Relaxed structures: Pm-3m Cu3Au(100) on Fd-3m MgIn2S4(100)

4 cells of Cu3Au(100) on 1 of MgIn2S4(100), with [001] along [011]; the film is strained by +2.1% and +2.1% in the plane and −2.9% along its normal. The learned potential PET-MAD placed the film on the substrate, for up to three pairs of terminations. DFT then relaxed up to 6 Å on each side of the interface, with the rest of the substrate held and the rest of the film rigid, and the same atoms of each slab alone.

The interface (16 Au, 48 Cu, 14 In, 7 Mg and 28 S atoms), relaxed in r2SCAN+rVV10:
113
Lattice="7.6116 0 0 0 7.6116 0 0 0 48" pbc="T T F"
S 5.643 0.516 7.423
S 2.024 3.241 7.871
In 3.841 1.773 8.195
Mg 6.57 0.063 9.561
In 1.961 3.844 10.312
S 3.935 5.583 10.314
S 7.596 5.63 10.568
S 3.897 1.944 10.73
S 7.507 2.088 10.675
In 5.653 3.881 10.928
Mg 3.842 7.392 11.969
S 1.859 3.844 13.057
S 1.84 0.024 13.339
In 0.074 1.936 13.259
In 0.106 5.737 13.252
S 5.882 7.595 13.334
S 5.902 3.853 13.404
Mg 3.806 3.806 14.61
S 0 1.8 15.883
S 0 5.811 15.883
In 1.903 0 15.956
In 5.709 0 15.956
S 3.806 1.8 16.028
S 3.806 5.811 16.028
Mg 0 3.806 17.301
S 2.006 0 18.574
S 5.606 0 18.574
In 3.806 1.903 18.647
In 3.806 5.709 18.647
S 2.006 3.806 18.719
S 5.606 3.806 18.719
Mg 0 0 19.992
S 3.808 2.042 21.259
S 7.577 2.045 21.325
In 5.679 3.866 21.332
S 3.791 5.636 21.281
In 1.896 3.829 21.353
S 7.605 5.613 21.421
Mg 3.978 0.056 22.676
S 1.796 0.021 23.903
In 7.482 1.846 23.851
S 1.707 3.72 23.986
S 5.738 3.81 23.979
In 7.526 5.694 24.061
S 5.851 7.605 24.26
Mg 3.7 3.996 25.459
In 2.581 7.233 26.208
S 4.279 1.852 26.601
S 0.209 5.49 26.668
Cu 2.299 1.705 27.945
Cu 0.449 3.588 27.949
Cu 2.524 5.33 27.883
Cu 0.411 7.462 27.913
Cu 6.144 1.679 27.974
Cu 6.016 5.454 28.009
Cu 4.268 3.573 28.084
Cu 4.336 7.358 28.061
Cu 0.441 1.678 29.656
Au 2.322 3.578 29.81
Au 6.181 3.567 29.829
Cu 4.255 5.465 29.795
Au 2.326 7.352 29.765
Au 6.189 7.375 29.813
Cu 4.25 1.65 29.92
Cu 0.456 5.472 29.895
Cu 2.318 1.659 31.585
Cu 6.196 1.664 31.605
Cu 0.45 3.535 31.614
Cu 4.246 3.584 31.597
Cu 2.364 5.482 31.604
Cu 6.143 5.477 31.607
Cu 0.455 7.403 31.6
Cu 4.241 7.35 31.591
Cu 0.445 1.669 33.395
Cu 4.25 1.669 33.395
Au 2.347 3.572 33.395
Au 6.153 3.572 33.395
Cu 0.445 5.475 33.395
Cu 4.25 5.475 33.395
Au 2.347 7.377 33.395
Au 6.153 7.377 33.395
Cu 2.347 1.669 35.204
Cu 6.153 1.669 35.204
Cu 0.445 3.572 35.204
Cu 4.25 3.572 35.204
Cu 2.347 5.475 35.204
Cu 6.153 5.475 35.204
Cu 0.445 7.377 35.204
Cu 4.25 7.377 35.204
Cu 0.442 1.669 37.001
Cu 4.248 1.669 37.001
Au 2.347 3.571 36.989
Au 6.153 3.571 36.989
Cu 0.442 5.474 37.001
Cu 4.248 5.474 37.001
Au 2.347 7.377 36.989
Au 6.153 7.377 36.989
Cu 2.339 1.668 38.801
Cu 6.145 1.668 38.801
Cu 0.443 3.575 38.801
Cu 4.249 3.575 38.801
Cu 2.339 5.473 38.801
Cu 6.145 5.473 38.801
Cu 0.443 7.381 38.801
Cu 4.249 7.381 38.801
Cu 0.44 1.669 40.461
Cu 4.246 1.669 40.461
Cu 0.44 5.475 40.461
Cu 4.246 5.475 40.461
Au 2.345 3.57 40.603
Au 6.15 3.57 40.603
Au 2.345 7.376 40.603
Au 6.15 7.376 40.603

The strained slab of Pm-3m Cu3Au(100) alone (16 Au and 48 Cu atoms), relaxed in r2SCAN+rVV10:
64
Lattice="7.6116 0 0 0 7.6116 0 0 0 25.6" pbc="T T F"
Cu 2.343 1.673 6.585
Cu 6.149 1.676 6.586
Cu 0.44 3.58 6.586
Cu 4.249 3.578 6.586
Cu 2.344 5.482 6.586
Cu 6.149 5.479 6.586
Cu 0.444 7.379 6.586
Cu 4.246 7.383 6.586
Cu 0.441 1.675 8.296
Cu 4.247 1.675 8.298
Au 2.345 3.577 8.299
Au 6.15 3.577 8.303
Cu 0.441 5.48 8.3
Cu 4.247 5.481 8.299
Au 2.345 7.384 8.302
Au 6.151 7.384 8.299
Cu 2.343 1.676 10.084
Cu 6.151 1.674 10.084
Cu 0.443 3.577 10.084
Cu 4.247 3.577 10.084
Cu 2.345 5.48 10.084
Cu 6.15 5.481 10.084
Cu 0.442 7.384 10.084
Cu 4.249 7.385 10.084
Cu 0.443 1.675 11.873
Cu 4.248 1.675 11.873
Au 2.345 3.578 11.873
Au 6.151 3.578 11.873
Cu 0.443 5.481 11.873
Cu 4.248 5.481 11.873
Au 2.345 7.384 11.873
Au 6.151 7.384 11.873
Cu 2.345 1.675 13.681
Cu 6.151 1.675 13.681
Cu 0.443 3.578 13.681
Cu 4.248 3.578 13.681
Cu 2.345 5.481 13.681
Cu 6.151 5.481 13.681
Cu 0.443 7.384 13.681
Cu 4.248 7.384 13.681
Cu 0.44 1.675 15.479
Cu 4.246 1.675 15.479
Au 2.345 3.578 15.467
Au 6.151 3.578 15.467
Cu 0.44 5.481 15.479
Cu 4.246 5.481 15.479
Au 2.345 7.383 15.467
Au 6.151 7.383 15.467
Cu 2.337 1.674 17.279
Cu 6.143 1.674 17.279
Cu 0.441 3.582 17.279
Cu 4.247 3.582 17.279
Cu 2.337 5.48 17.279
Cu 6.143 5.48 17.279
Cu 0.441 7.388 17.279
Cu 4.247 7.388 17.279
Cu 0.438 1.676 18.939
Cu 4.244 1.676 18.939
Cu 0.438 5.482 18.939
Cu 4.244 5.482 18.939
Au 2.342 3.576 19.081
Au 6.148 3.576 19.081
Au 2.342 7.382 19.081
Au 6.148 7.382 19.081

The interface (16 Au, 48 Cu, 14 In, 7 Mg and 28 S atoms), relaxed in r2SCAN+rVV10:
113
Lattice="7.6116 0 0 0 7.6116 0 0 0 48" pbc="T T F"
S 5.643 0.516 7.347
S 2.024 3.241 7.794
In 3.841 1.773 8.118
Mg 6.57 0.063 9.485
In 1.961 3.844 10.236
S 3.935 5.583 10.237
S 7.596 5.63 10.491
S 7.507 2.088 10.599
S 3.897 1.944 10.653
In 5.653 3.881 10.851
Mg 3.842 7.392 11.892
S 1.859 3.844 12.981
In 0.074 1.936 13.182
In 0.106 5.737 13.175
S 1.84 0.024 13.262
S 5.902 3.853 13.327
S 5.882 7.595 13.257
Mg 3.806 3.806 14.533
S 0 1.8 15.806
S 0 5.811 15.806
In 1.903 0 15.879
In 5.709 0 15.879
S 3.806 1.8 15.951
S 3.806 5.811 15.951
Mg 0 3.806 17.224
S 2.006 0 18.497
S 5.606 0 18.497
In 3.806 1.903 18.57
S 2.006 3.806 18.643
S 5.606 3.806 18.643
In 3.806 5.709 18.57
Mg 0 0 19.915
S 3.808 2.052 21.182
S 3.808 5.633 21.206
S 0.001 2.029 21.265
In 1.902 3.851 21.262
In 5.713 3.852 21.263
S 0.002 5.634 21.361
Mg 3.808 0.061 22.589
In 0.002 1.811 23.802
S 1.751 3.77 23.881
S 5.867 3.771 23.883
In 0.004 5.74 24.02
S 1.824 0.001 24.116
S 5.794 7.61 24.114
Mg 3.808 3.927 25.175
In 3.81 6.915 25.983
S 3.818 1.901 26.451
S 0.01 5.427 26.61
Au 2.094 5.502 28.041
Au 5.543 5.503 28.044
Au 1.867 1.592 28.116
Au 5.77 1.592 28.115
Cu 0.013 3.591 28.108
Cu 0.013 7.298 28.073
Cu 3.819 3.48 28.203
Cu 3.819 7.372 28.682
Cu 0.013 1.685 29.849
Cu 1.873 3.571 29.896
Cu 5.766 3.571 29.896
Cu 0.014 5.428 29.924
Cu 3.82 1.77 30.018
Cu 3.819 5.279 29.954
Cu 1.746 7.352 29.966
Cu 5.893 7.352 29.966
Cu 3.819 7.355 31.597
Au 1.891 1.662 31.727
Au 5.748 1.662 31.727
Cu 0.014 3.562 31.701
Au 1.918 5.457 31.731
Au 5.721 5.457 31.73
Cu 3.82 3.554 31.771
Cu 0.014 7.353 31.782
Cu 0.014 1.656 33.517
Cu 3.82 1.656 33.517
Cu 1.917 3.559 33.517
Cu 5.722 3.559 33.517
Cu 0.014 5.462 33.517
Cu 3.82 5.462 33.517
Cu 1.917 7.365 33.517
Cu 5.722 7.365 33.517
Au 1.917 1.656 35.326
Au 5.722 1.656 35.326
Cu 0.014 3.559 35.326
Cu 3.82 3.559 35.326
Au 1.917 5.462 35.326
Au 5.722 5.462 35.326
Cu 0.014 7.365 35.326
Cu 3.82 7.365 35.326
Cu 0.013 1.656 37.123
Cu 3.819 1.656 37.123
Cu 1.915 3.558 37.123
Cu 5.721 3.558 37.123
Cu 0.013 5.462 37.123
Cu 3.819 5.462 37.123
Cu 1.915 7.364 37.123
Cu 5.721 7.364 37.123
Au 1.915 1.656 38.934
Au 5.721 1.656 38.934
Cu 0.013 3.559 38.939
Cu 3.819 3.559 38.939
Au 1.915 5.462 38.934
Au 5.721 5.462 38.934
Cu 0.013 7.365 38.939
Cu 3.819 7.365 38.939
Cu 0.011 1.655 40.677
Cu 3.817 1.655 40.677
Cu 1.914 3.556 40.677
Cu 5.72 3.556 40.677
Cu 0.011 5.461 40.677
Cu 3.817 5.461 40.677
Cu 1.914 7.362 40.677
Cu 5.72 7.362 40.677

The strained slab of Pm-3m Cu3Au(100) alone (16 Au and 48 Cu atoms), relaxed in r2SCAN+rVV10:
64
Lattice="7.6116 0 0 0 7.6116 0 0 0 25.6" pbc="T T F"
Au 1.92 1.668 6.558
Au 5.726 1.668 6.558
Au 1.92 5.474 6.558
Au 5.726 5.474 6.558
Cu 0.017 3.571 6.71
Cu 3.822 3.571 6.71
Cu 0.017 7.377 6.71
Cu 3.822 7.377 6.71
Cu 0.017 1.668 8.347
Cu 3.823 1.668 8.347
Cu 1.92 3.571 8.347
Cu 5.725 3.571 8.347
Cu 0.017 5.474 8.347
Cu 3.823 5.474 8.347
Cu 1.92 7.377 8.347
Cu 5.725 7.377 8.347
Au 1.921 1.669 10.136
Au 5.726 1.669 10.136
Cu 0.018 3.571 10.115
Cu 3.823 3.571 10.115
Au 1.921 5.474 10.136
Au 5.726 5.474 10.136
Cu 0.018 7.377 10.115
Cu 3.823 7.377 10.115
Cu 0.018 1.669 11.92
Cu 3.824 1.669 11.92
Cu 1.921 3.572 11.92
Cu 5.727 3.572 11.92
Cu 0.018 5.475 11.92
Cu 3.824 5.475 11.92
Cu 1.921 7.378 11.92
Cu 5.727 7.378 11.92
Au 1.921 1.669 13.728
Au 5.727 1.669 13.728
Cu 0.018 3.572 13.728
Cu 3.824 3.572 13.728
Au 1.921 5.475 13.728
Au 5.727 5.475 13.728
Cu 0.018 7.378 13.728
Cu 3.824 7.378 13.728
Cu 0.017 1.669 15.526
Cu 3.823 1.669 15.526
Cu 1.92 3.571 15.525
Cu 5.726 3.571 15.525
Cu 0.017 5.475 15.526
Cu 3.823 5.475 15.526
Cu 1.92 7.377 15.525
Cu 5.726 7.377 15.525
Au 1.92 1.668 17.336
Au 5.725 1.668 17.336
Cu 0.017 3.572 17.341
Cu 3.823 3.572 17.341
Au 1.92 5.474 17.336
Au 5.725 5.474 17.336
Cu 0.017 7.378 17.341
Cu 3.823 7.378 17.341
Cu 0.015 1.668 19.079
Cu 3.821 1.668 19.079
Cu 1.919 3.569 19.079
Cu 5.725 3.569 19.079
Cu 0.015 5.473 19.079
Cu 3.821 5.473 19.079
Cu 1.919 7.375 19.079
Cu 5.725 7.375 19.079
